Relaxed structures from a DFT study of Zr on La's site in La2O3 (P-3m1)

They can include metastable forms and reference structures, such as a clean host or a free molecule. Learned potentials proposed many of the starting structures, and made any amorphous part.

A periodic cell (47 La, 72 O and 1 Zr atoms, net moment 1 μB), relaxed in HSE06:
120
Lattice="0 13.6321 0 11.8057 -6.816 0 0 -6.816 -12.254" pbc="T T T"
O 7.851 -6.823 -12.205
O 9.762 -3.423 -12.203
O 7.785 -0.069 -12.183
O 3.944 -0.008 -12.197
O 4.124 -6.991 -12.124
O 1.932 -3.154 -12.139
La 0.093 -4.478 -10.806
La 11.785 -4.486 -10.773
La 7.891 2.231 -10.763
La 2.067 5.728 -10.791
La 5.918 -7.967 -10.719
La 9.836 -7.943 -10.739
La 7.862 -4.597 -10.736
La 3.95 -4.547 -10.736
La 9.71 -1.198 -10.745
La 1.978 -1.12 -10.731
La 5.858 -1.119 -10.724
La 3.956 2.271 -10.728
O 11.801 -2.173 -10.203
O 9.914 1.101 -10.221
O 7.919 -9.144 -10.1
O 11.791 -9.053 -10.064
O 2.004 -5.658 -10.063
O 9.855 -5.673 -10.096
O 7.805 -2.316 -10.075
O 5.912 1.141 -10.061
O 1.948 1.208 -10.104
O 5.899 -5.685 -10.033
O 3.935 -2.289 -10.029
O 3.946 4.513 -10.033
O 5.933 -7.977 -8.256
O 9.824 -7.937 -8.314
O 7.874 -4.565 -8.289
O 0.013 -4.529 -8.344
O 11.791 -4.475 -8.344
O 1.969 -1.102 -8.268
O 5.892 -1.129 -8.264
O 9.783 -1.143 -8.342
O 7.915 2.231 -8.333
O 3.944 2.255 -8.269
O 1.982 5.689 -8.309
O 3.947 -4.557 -8.249
La 11.791 -9.08 -7.655
La 11.798 -2.216 -7.702
La 9.888 1.14 -7.699
La 1.943 1.176 -7.68
La 1.959 7.962 -7.653
La 5.915 -5.7 -7.626
La 9.849 -5.676 -7.649
La 3.923 -2.28 -7.633
La 7.84 -2.305 -7.628
La 5.928 1.139 -7.632
La 3.938 4.54 -7.64
La 7.909 4.511 -7.64
O 11.752 -6.769 -6.153
O 11.758 0.017 -6.205
O 9.865 3.413 -6.168
O 7.927 -6.815 -6.084
O 1.943 -3.391 -6.141
O 5.939 -3.425 -6.115
O 9.841 -3.393 -6.134
O 3.918 0.008 -6.069
O 7.83 0.009 -6.064
O 1.941 3.4 -6.134
O 5.961 3.363 -6.105
O 3.937 6.752 -6.078
La 11.791 -4.507 -4.669
La 1.977 -1.141 -4.67
La 9.863 -7.898 -4.565
La 3.939 -4.57 -4.607
La 7.854 -4.555 -4.596
La 5.903 -1.138 -4.601
La 9.817 -1.118 -4.615
La 3.895 2.216 -4.618
La 7.834 2.259 -4.579
La 11.788 2.288 -4.616
La 5.898 5.636 -4.583
La 1.99 5.67 -4.614
O 3.936 -2.305 -3.984
O 11.796 -2.229 -3.977
O 1.939 1.135 -4.008
O 1.944 7.957 -3.978
O 0.02 11.349 -3.959
O 9.832 -5.617 -3.927
O 7.876 -2.288 -3.943
O 5.836 1.15 -3.894
O 9.83 1.161 -3.944
O 3.926 4.453 -3.928
O 7.901 4.546 -3.927
O 5.905 7.913 -3.948
O 5.929 -1.154 -2.188
O 9.82 -1.101 -2.173
O 2.116 -1.005 -2.217
O 0.187 2.35 -2.205
O 11.801 2.333 -2.155
O 5.856 5.625 -2.157
O 1.997 5.712 -2.204
O 3.944 9.053 -2.183
O 7.893 -4.578 -2.13
O 3.585 2.058 -2.056
O 7.812 2.247 -2.14
O 9.819 5.689 -2.063
Zr 1.7 0.988 -1.87
La 9.952 -5.633 -1.561
La 0.077 11.454 -1.575
La 3.983 -2.299 -1.514
La 7.89 -2.286 -1.518
La 5.793 1.097 -1.485
La 9.824 1.167 -1.518
La 3.857 4.444 -1.499
La 7.843 4.522 -1.507
La 0.013 4.618 -1.519
La 5.905 7.906 -1.511
La 1.952 7.973 -1.53
O 0.463 0.27 -0.313
O 9.939 -3.402 -0.09
O 0.01 6.85 -0.055
O 2.012 10.324 -0.079
O 5.757 3.316 -0.044
O 5.895 10.192 -0.006

A periodic cell (47 La, 72 O and 1 Zr atoms, charge +1), relaxed in HSE06:
120
Lattice="0 13.6321 0 11.8057 -6.816 0 0 -6.816 -12.254" pbc="T T T"
O 5.927 -10.225 -12.245
O 7.907 -6.864 -12.182
O 9.814 -3.409 -12.245
O 7.835 -0.048 -12.182
O 1.968 -3.219 -12.098
La 7.84 -4.605 -10.755
La 0.07 -4.489 -10.769
La 3.866 -4.489 -10.769
La 11.784 -4.505 -10.753
La 7.901 2.211 -10.755
La 3.957 2.311 -10.753
La 1.968 5.766 -10.796
La 6.024 -8.019 -10.725
La 9.871 -7.927 -10.733
La 9.717 -1.203 -10.725
La 1.968 -1.111 -10.733
La 5.87 -1.111 -10.733
O 5.828 -5.729 -10.18
O 11.781 -2.198 -10.156
O 9.913 1.087 -10.18
O 3.96 4.618 -10.156
O 7.936 -9.145 -10.09
O 9.841 -5.66 -10.087
O 7.805 -2.328 -10.09
O 1.968 1.214 -10.115
O 5.9 1.156 -10.087
O 11.803 -9.068 -10.044
O 1.968 -5.65 -10.009
O 3.938 -2.252 -10.044
O 11.801 -11.35 -8.287
O 5.968 -7.975 -8.315
O 9.844 -7.927 -8.284
O 7.83 -4.591 -8.332
O 3.94 -4.534 -8.287
O 11.792 -4.492 -8.322
O 9.773 -1.159 -8.315
O 1.968 -1.098 -8.271
O 5.897 -1.111 -8.284
O 7.911 2.225 -8.332
O 3.949 2.324 -8.322
O 1.968 5.67 -8.266
La 5.871 -5.694 -7.672
La 11.778 -2.233 -7.68
La 9.87 1.122 -7.672
La 1.968 1.183 -7.688
La 3.963 4.583 -7.68
La 11.804 -9.081 -7.647
La 9.832 -5.659 -7.64
La 3.937 -2.265 -7.647
La 7.816 -2.321 -7.626
La 5.909 1.157 -7.64
La 7.925 4.495 -7.626
La 1.968 7.964 -7.631
O 1.968 -3.39 -6.129
O 5.922 -3.411 -6.138
O 9.771 -3.422 -6.131
O 11.748 -0.028 -6.149
O 0.017 0.057 -6.096
O 3.918 0.057 -6.096
O 1.968 3.319 -6.059
O 5.97 3.394 -6.131
O 9.82 3.405 -6.139
O 3.993 6.788 -6.149
O 7.941 -6.806 -6.044
O 7.801 0.01 -6.044
La 1.968 -1.161 -4.702
La 9.836 -7.921 -4.579
La 7.897 -4.557 -4.581
La 3.956 -4.547 -4.612
La 5.905 -1.105 -4.579
La 9.823 -1.148 -4.596
La 0.068 2.251 -4.608
La 3.868 2.251 -4.608
La 7.844 2.259 -4.581
La 11.785 2.269 -4.612
La 1.968 5.662 -4.611
La 5.918 5.668 -4.596
O 3.938 -2.276 -3.959
O 11.803 4.54 -3.959
O 1.968 7.945 -3.994
O 9.909 -5.641 -3.88
O 7.841 -2.274 -3.912
O 11.802 -2.3 -3.95
O 1.968 1.046 -3.854
O 9.825 1.132 -3.94
O 5.832 1.175 -3.88
O 3.939 4.517 -3.95
O 7.9 4.542 -3.912
O 5.916 7.948 -3.94
O 1.968 -1.043 -2.274
O 9.847 -1.149 -2.165
O 11.801 2.276 -2.177
O 1.968 5.696 -2.202
O 5.894 5.667 -2.165
O 3.94 9.092 -2.177
O 7.92 -4.57 -2.123
O 5.875 -1.103 -2.09
O 0.285 2.189 -2.117
O 3.65 2.189 -2.117
O 7.821 2.246 -2.123
O 9.866 5.713 -2.091
Zr 1.968 0.918 -1.685
La 9.955 -5.632 -1.509
La 3.904 -2.275 -1.539
La 7.875 -2.278 -1.506
La 9.828 1.123 -1.517
La 5.786 1.184 -1.509
La 0.035 4.525 -1.514
La 3.9 4.525 -1.514
La 7.866 4.538 -1.506
La 5.913 7.939 -1.517
La 1.968 7.953 -1.532
La 0.032 11.357 -1.539
O 0.446 0.165 -0.264
O 3.489 0.165 -0.264
O 9.964 -3.443 -0.075
O 5.777 3.373 -0.075
O 1.968 10.312 -0.108
O 0.001 6.82 -0.003
O 3.934 6.82 -0.004

A periodic cell (47 La, 72 O and 1 Zr atoms, charge -1), relaxed in HSE06:
120
Lattice="0 13.6321 0 11.8057 -6.816 0 0 -6.816 -12.254" pbc="T T T"
O 9.838 -3.44 -12.251
O 7.991 -6.899 -12.167
O 11.801 -6.805 -12.186
O 7.867 -0.02 -12.189
O 6.003 3.363 -12.178
O 1.984 -3.122 -12.121
O 11.586 -0.18 -12.118
La 6.029 -8.021 -10.761
La 7.851 -4.588 -10.775
La 3.842 -4.471 -10.818
La 3.956 2.325 -10.772
La 1.864 5.724 -10.805
La 11.786 -11.353 -10.739
La 9.88 -7.934 -10.722
La 11.788 -4.542 -10.729
La 9.815 -1.151 -10.718
La 1.953 -1.114 -10.717
La 5.902 -1.133 -10.728
La 7.869 2.216 -10.735
O 5.825 -5.717 -10.25
O 3.936 4.635 -10.218
O 7.932 -9.134 -10.075
O 1.927 -5.655 -10.084
O 9.831 -5.674 -10.06
O 7.815 -2.332 -10.089
O 5.882 1.136 -10.077
O 1.985 1.213 -10.085
O 0.003 -2.281 -10.015
O 11.794 -2.297 -10.033
O 3.943 -2.24 -10.049
O 9.838 1.132 -10.035
O 5.948 -7.961 -8.363
O 7.826 -4.591 -8.351
O 3.922 -4.539 -8.368
O 11.79 -11.367 -8.263
O 9.843 -7.948 -8.268
O 11.791 -4.551 -8.27
O 9.804 -1.164 -8.258
O 5.909 -1.126 -8.291
O 3.95 2.336 -8.335
O 7.866 2.252 -8.293
O 1.958 5.693 -8.332
O 1.973 -1.096 -8.245
La 5.857 -5.677 -7.709
La 1.98 1.188 -7.665
La 3.938 4.592 -7.697
La 1.968 7.967 -7.666
La 9.813 -5.684 -7.637
La 0.014 -2.272 -7.616
La 3.946 -2.287 -7.645
La 7.827 -2.313 -7.632
La 5.9 1.143 -7.635
La 9.826 1.112 -7.63
La 7.887 4.515 -7.633
La 0.008 4.551 -7.644
O 5.881 -3.473 -6.209
O 1.998 -3.438 -6.177
O 1.979 3.434 -6.176
O 5.927 3.446 -6.162
O 3.979 6.819 -6.204
O 7.891 -6.812 -6.089
O 11.783 -6.795 -6.103
O 9.751 -3.449 -6.104
O 3.991 0.049 -6.118
O 7.845 0.02 -6.101
O 9.816 3.395 -6.115
O 0.004 6.764 -6.11
La 9.848 -7.953 -4.608
La 3.95 -4.565 -4.622
La 7.886 -4.554 -4.584
La 11.801 -4.581 -4.627
La 9.822 -1.173 -4.591
La 2.014 -1.099 -4.634
La 3.942 2.252 -4.627
La 7.915 2.276 -4.599
La 1.949 5.66 -4.621
La 5.92 5.681 -4.62
La 0.008 9.071 -4.613
La 5.825 -1.043 -4.52
O 3.927 -2.355 -3.993
O 9.849 1.097 -3.95
O 1.919 1.183 -4.046
O 3.942 4.578 -3.983
O 1.983 7.945 -3.977
O 0.008 11.334 -4.002
O 9.88 -5.676 -3.907
O 7.826 -2.267 -3.934
O 5.97 1.238 -3.945
O 0.002 4.474 -3.949
O 7.869 4.537 -3.943
O 5.912 7.961 -3.94
O 9.889 -1.191 -2.165
O 1.772 -1.022 -2.198
O 11.793 2.235 -2.189
O 3.734 2.395 -2.176
O 1.937 5.714 -2.207
O 5.92 5.715 -2.177
O 9.808 5.661 -2.191
O 7.929 -4.576 -2.139
O 0.311 2.079 -2.074
O 7.857 2.243 -2.116
O 3.937 9.138 -2.147
O 5.96 -1.149 -2.027
Zr 2.287 0.955 -1.905
La 3.854 -2.14 -1.607
La 5.751 1.166 -1.583
La 9.965 -5.719 -1.493
La 7.918 -2.306 -1.507
La 9.833 1.085 -1.512
La 0.086 4.43 -1.51
La 7.844 4.528 -1.518
La 11.745 4.508 -1.517
La 3.922 4.634 -1.518
La 1.979 7.978 -1.528
La 5.915 7.985 -1.516
O 3.491 0.252 -0.328
O 5.792 3.444 -0.071
O 1.891 10.309 -0.063
O 9.984 -3.49 -0.039
O 3.923 6.857 -0.04

A periodic cell (47 La, 72 O and 1 Zr atoms, charge +1), relaxed in HSE06:
120
Lattice="0 13.6321 0 11.8057 -6.816 0 0 -6.816 -12.254" pbc="T T T"
O 7.831 -6.805 -12.251
O 9.809 -3.389 -12.246
O 1.904 -3.22 -12.171
O 3.943 -0.049 -12.242
O 7.844 -0.039 -12.227
O 4.065 -6.975 -12.15
La 9.845 -7.938 -10.752
La 0.097 -4.498 -10.804
La 11.787 -4.485 -10.771
La 7.891 2.241 -10.758
La 2.053 5.736 -10.791
La 5.906 -7.973 -10.732
La 3.948 -4.557 -10.744
La 7.851 -4.584 -10.743
La 9.718 -1.184 -10.736
La 1.966 -1.132 -10.747
La 5.858 -1.129 -10.735
La 3.959 2.276 -10.74
O 11.795 -2.172 -10.191
O 9.907 1.108 -10.202
O 7.915 -9.129 -10.118
O 11.787 -9.061 -10.076
O 5.9 -5.69 -10.052
O 9.849 -5.666 -10.119
O 3.933 -2.297 -10.057
O 7.811 -2.305 -10.085
O 5.915 1.137 -10.089
O 1.949 1.193 -10.137
O 2.007 -5.661 -10.047
O 3.942 4.514 -10.049
O 11.796 -4.474 -8.351
O 5.931 -7.979 -8.269
O 9.827 -7.93 -8.328
O 3.95 -4.561 -8.252
O 7.869 -4.557 -8.3
O 0.016 -4.531 -8.326
O 1.973 -1.112 -8.291
O 5.882 -1.128 -8.277
O 9.778 -1.138 -8.328
O 7.908 2.246 -8.331
O 3.944 2.252 -8.299
O 1.979 5.679 -8.291
La 11.792 -9.077 -7.668
La 9.847 -5.67 -7.664
La 3.924 -2.293 -7.654
La 11.789 -2.21 -7.709
La 9.886 1.146 -7.692
La 1.945 1.165 -7.701
La 7.91 4.526 -7.656
La 5.916 -5.702 -7.632
La 7.828 -2.3 -7.628
La 5.924 1.145 -7.644
La 3.945 4.532 -7.647
La 1.96 7.953 -7.645
O 11.779 -6.76 -6.162
O 11.755 0.011 -6.196
O 9.869 3.444 -6.157
O 7.934 -6.813 -6.095
O 1.952 -3.375 -6.124
O 5.935 -3.417 -6.118
O 9.845 -3.411 -6.125
O 3.886 0.039 -6.052
O 7.803 0.019 -6.061
O 1.969 3.35 -6.097
O 5.915 3.352 -6.099
O 3.945 6.738 -6.066
La 11.787 -4.494 -4.698
La 1.994 -1.156 -4.695
La 9.842 -7.918 -4.596
La 3.942 -4.564 -4.604
La 7.868 -4.556 -4.603
La 5.904 -1.128 -4.598
La 9.822 -1.116 -4.616
La 3.876 2.216 -4.627
La 7.824 2.26 -4.582
La 11.79 2.301 -4.618
La 5.887 5.638 -4.583
La 1.994 5.667 -4.61
O 3.925 -2.292 -3.964
O 7.872 -2.283 -3.951
O 11.798 -2.249 -3.97
O 9.829 1.163 -3.956
O 5.908 7.921 -3.951
O 1.946 7.953 -3.983
O 9.87 -5.643 -3.913
O 1.884 1.1 -3.915
O 5.821 1.166 -3.876
O 3.93 4.442 -3.9
O 7.901 4.551 -3.929
O 0.027 11.393 -3.937
O 5.916 -1.147 -2.188
O 9.826 -1.113 -2.181
O 2.023 -0.945 -2.228
O 0.186 2.241 -2.224
O 11.804 2.316 -2.17
O 5.877 5.638 -2.157
O 1.99 5.698 -2.203
O 3.935 9.066 -2.179
O 7.885 -4.566 -2.15
O 7.829 2.262 -2.148
O 9.884 5.723 -2.092
O 3.585 2.062 -1.986
Zr 1.805 1.053 -1.821
La 9.886 -5.615 -1.531
La 3.957 -2.276 -1.518
La 7.878 -2.274 -1.526
La 5.842 1.103 -1.474
La 9.825 1.152 -1.528
La 3.884 4.489 -1.483
La 7.877 4.542 -1.516
La 0.014 4.582 -1.526
La 5.898 7.92 -1.519
La 1.955 7.955 -1.535
La 0.063 11.388 -1.54
O 0.491 0.292 -0.293
O 9.929 -3.425 -0.116
O 0.003 6.815 -0.064
O 1.98 10.336 -0.102
O 5.793 3.332 -0.038
O 5.877 10.212 -0.016

The perfect supercell (28 La and 42 O atoms), relaxed in HSE06:
70
Lattice="9.8381 -3.408 0 1.9676 -10.224 -6.127 -1.9676 10.224 -6.127" pbc="T T T"
La 7.87 -4.544 -10.737
La 1.968 -1.136 -10.737
La 5.903 -1.136 -10.737
La 0 2.272 -10.737
O 9.838 -5.68 -10.083
O 3.935 -2.272 -10.083
O 7.871 -2.272 -10.083
O 1.968 1.136 -10.083
O 5.903 1.136 -10.083
O 5.903 -7.952 -8.298
O 9.838 -7.952 -8.298
O 3.935 -4.544 -8.298
O 7.87 -4.544 -8.298
O 1.968 -1.136 -8.298
O 5.903 -1.136 -8.298
O 0 2.272 -8.298
O 3.935 2.272 -8.298
O 7.87 2.272 -8.298
La 7.871 -9.088 -7.644
La 1.968 -5.68 -7.644
La 5.903 -5.68 -7.644
La 9.838 -5.68 -7.644
La 3.935 -2.272 -7.644
La 7.871 -2.272 -7.644
La 1.968 1.136 -7.644
La 5.903 1.136 -7.644
La 0 4.544 -7.644
La 3.935 4.544 -7.644
O 5.903 -10.224 -6.127
O 9.838 -10.224 -6.127
O 3.935 -6.816 -6.127
O 7.87 -6.816 -6.127
O 1.968 -3.408 -6.127
O 5.903 -3.408 -6.127
O 0 0 -6.127
O 3.935 0 -6.127
O 7.87 0 -6.127
O 1.968 3.408 -6.127
O 5.903 3.408 -6.127
O 0 6.816 -6.127
O 3.935 6.816 -6.127
La 5.903 -7.952 -4.61
La 9.838 -7.952 -4.61
La 3.935 -4.544 -4.61
La 7.87 -4.544 -4.61
La 1.968 -1.136 -4.61
La 5.903 -1.136 -4.61
La 0 2.272 -4.61
La 3.935 2.272 -4.61
La 7.87 2.272 -4.61
La 1.968 5.68 -4.61
O 1.968 -5.68 -3.956
O 5.903 -5.68 -3.956
O 9.838 -5.68 -3.956
O 3.935 -2.272 -3.956
O 7.871 -2.272 -3.956
O 1.968 1.136 -3.956
O 5.903 1.136 -3.956
O 0 4.544 -3.956
O 3.935 4.544 -3.956
O 3.935 -4.544 -2.171
O 7.87 -4.544 -2.171
O 1.968 -1.136 -2.171
O 5.903 -1.136 -2.171
O 0 2.272 -2.171
La 9.838 -5.68 -1.517
La 3.935 -2.272 -1.517
La 7.871 -2.272 -1.517
La 1.968 1.136 -1.517
O 0 0 0

A periodic cell (47 La, 72 O and 1 Zr atoms, net moment 1 μB), relaxed in HSE06:
120
Lattice="0 13.6321 0 11.8057 -6.816 0 0 -6.816 -12.254" pbc="T T T"
O 5.977 -10.239 -12.207
O 7.954 -6.885 -12.187
O 11.794 -6.824 -12.201
O 7.888 -0.007 -12.209
O 2.001 -3.154 -12.143
O 11.615 -0.175 -12.128
La 7.848 -4.585 -10.767
La 3.84 -4.478 -10.81
La 3.953 2.33 -10.777
La 1.867 5.728 -10.796
La 11.788 -11.363 -10.741
La 6.028 -8.014 -10.749
La 9.881 -7.935 -10.728
La 11.782 -4.545 -10.732
La 9.821 -1.151 -10.724
La 1.955 -1.12 -10.735
La 5.903 -1.127 -10.743
La 7.876 2.22 -10.74
O 5.824 -5.715 -10.226
O 3.938 4.643 -10.207
O 7.934 -9.132 -10.079
O 1.929 -5.658 -10.067
O 9.826 -5.675 -10.066
O 7.82 -2.328 -10.104
O 3.948 -2.237 -10.068
O 5.884 1.143 -10.101
O 1.985 1.207 -10.108
O 11.803 -9.105 -10.033
O 11.793 -2.303 -10.037
O 9.839 1.131 -10.037
O 11.791 -11.373 -8.253
O 5.956 -7.959 -8.346
O 9.846 -7.945 -8.268
O 7.824 -4.585 -8.337
O 11.795 -4.561 -8.274
O 3.92 -4.529 -8.348
O 9.806 -1.161 -8.26
O 1.964 -1.102 -8.272
O 5.914 -1.121 -8.318
O 3.947 2.341 -8.349
O 7.865 2.251 -8.294
O 1.952 5.689 -8.313
La 5.85 -5.676 -7.703
La 3.948 -2.264 -7.66
La 5.89 1.14 -7.653
La 1.99 1.176 -7.684
La 3.941 4.6 -7.706
La 1.974 7.962 -7.658
La 9.811 -5.676 -7.637
La 0.009 -2.28 -7.637
La 7.83 -2.305 -7.644
La 11.801 -2.276 -7.644
La 9.824 1.116 -7.63
La 7.899 4.511 -7.632
O 5.874 -3.403 -6.173
O 3.986 0.047 -6.157
O 3.981 6.833 -6.209
O 7.909 -6.807 -6.068
O 9.778 -3.453 -6.109
O 1.99 -3.391 -6.145
O 11.802 -0.064 -6.082
O 0.015 0.008 -6.073
O 7.812 0.001 -6.088
O 1.992 3.4 -6.138
O 5.897 3.423 -6.139
O 9.799 3.391 -6.119
La 1.956 -1.141 -4.674
La 3.947 2.309 -4.673
La 9.835 -7.954 -4.605
La 7.905 -4.557 -4.583
La 3.951 -4.528 -4.62
La 9.841 -1.18 -4.588
La 5.876 -1.082 -4.569
La 0.038 2.216 -4.622
La 11.8 2.246 -4.611
La 7.885 2.261 -4.6
La 1.943 5.67 -4.618
La 5.921 5.698 -4.619
O 3.913 -2.283 -3.963
O 1.994 1.135 -4.012
O 9.833 1.097 -3.952
O 11.803 4.511 -3.988
O 3.943 4.587 -3.981
O 1.989 7.957 -3.983
O 9.903 -5.667 -3.898
O 7.838 -2.27 -3.931
O 5.907 1.199 -3.931
O 0.007 4.453 -3.932
O 7.862 4.528 -3.947
O 5.908 7.977 -3.949
O 9.883 -1.191 -2.161
O 1.817 -1.005 -2.221
O 11.794 2.237 -2.187
O 3.746 2.35 -2.209
O 1.936 5.712 -2.208
O 5.919 5.715 -2.178
O 9.809 5.662 -2.192
O 3.938 9.149 -2.159
O 7.926 -4.57 -2.144
O 5.921 -1.127 -2.067
O 0.348 2.058 -2.06
O 7.845 2.238 -2.134
Zr 2.232 0.988 -1.875
La 3.856 -2.178 -1.58
La 5.787 1.183 -1.566
La 9.945 -5.719 -1.489
La 7.896 -2.294 -1.511
La 9.834 1.09 -1.515
La 0.076 4.444 -1.504
La 7.849 4.53 -1.522
La 11.756 4.517 -1.518
La 3.919 4.618 -1.523
La 1.981 7.973 -1.534
La 5.915 7.983 -1.522
O 3.471 0.27 -0.316
O 5.8 3.414 -0.094
O 3.923 6.85 -0.059
O 1.921 10.324 -0.083
O 9.982 -3.5 -0.048
O 9.843 3.376 -0.011
